Relaxed crystal structures

MgRh2Sn (Fm-3m), relaxed in PBEsol:
{"group": "Fm-3m", "cell": {"a": 6.262}, "sites": [["Mg", "4a", 0, 0, 0], ["Rh", "8c", 0.25, 0.25, 0.25], ["Sn", "4b", 0.5, 0.5, 0.5]]}

MgIr2Sn (Fm-3m), relaxed in r2SCAN:
{"group": "Fm-3m", "cell": {"a": 6.311}, "sites": [["Mg", "4a", 0, 0, 0], ["Ir", "8c", 0.25, 0.25, 0.25], ["Sn", "4b", 0.5, 0.5, 0.5]]}

Rh2CdSn (Fm-3m), relaxed in PBEsol:
{"group": "Fm-3m", "cell": {"a": 6.356}, "sites": [["Cd", "4a", 0, 0, 0], ["Rh", "8c", 0.25, 0.25, 0.25], ["Sn", "4b", 0.5, 0.5, 0.5]]}

LiRh2Sn (Fm-3m), relaxed in PBEsol:
{"group": "Fm-3m", "cell": {"a": 6.115}, "sites": [["Li", "4a", 0, 0, 0], ["Rh", "8c", 0.25, 0.25, 0.25], ["Sn", "4b", 0.5, 0.5, 0.5]]}

LiIr2Sn (Fm-3m), relaxed in PBEsol:
{"group": "Fm-3m", "cell": {"a": 6.141}, "sites": [["Li", "4a", 0, 0, 0], ["Ir", "8c", 0.25, 0.25, 0.25], ["Sn", "4b", 0.5, 0.5, 0.5]]}

LiRh2Sn (P63/mmc), relaxed in r2SCAN:
{"group": "P6_3/mmc", "cell": {"a": 4.303, "c": 7.917}, "sites": [["Li", "2a", 0, 0, 0], ["Sn", "2c", "1/3", "2/3", 0.25], ["Rh", "4f", "1/3", "2/3", 0.5871]]}

LiRh2Sn (F-43m), relaxed in r2SCAN:
{"group": "F-43m", "cell": {"a": 6.21}, "sites": [["Sn", "4a", 0, 0, 0], ["Rh", "4c", 0.25, 0.25, 0.25], ["Rh", "4b", 0.5, 0.5, 0.5], ["Li", "4d", 0.75, 0.75, 0.75]]}
